Relaxed surfaces of Li2CdSiTe4 (I-4)

Miller indices refer to the conventional cell with roughly a = 6.3 Å, c = 12.2 Å. A slab's termination, or an adsorbate's site, needn't be the most stable one. Unless it was free, the lattice is the bulk crystal's, which may come from another functional.

A (112) slab (3 Cd, 6 Li, 3 Si and 12 Te atoms), relaxed in r2SCAN+rVV10 with the first 12 atoms held:
24
Lattice="7.495 0 0 0 9.057 0 0 0 25.0243" pbc="T T F"
Te 4.627 0.07 10.617
Te 0.937 6.613 10.798
Te 0.853 2.444 10.91
Te 4.41 4.459 10.904
Li 2.023 0 11.709
Li 5.77 2.264 11.709
Si 2.023 4.528 11.709
Cd 5.77 6.793 11.709
Te 1.891 4.598 14.226
Te 5.696 2.085 14.407
Te 5.611 6.972 14.518
Te 1.674 8.987 14.512
Te 3.862 7.029 6.99
Te 3.932 2.064 7.056
Te 7.257 8.964 7.169
Li 1.418 7.027 8.134
Si 4.897 9.003 8.092
Li 4.421 4.616 8.174
Cd 1.528 1.675 8.318
Cd 3.043 2.189 14.804
Li 6.756 4.537 15.051
Li 3.08 6.902 15.419
Si 6.765 9.047 15.54
Te 6.655 9.008 17.884
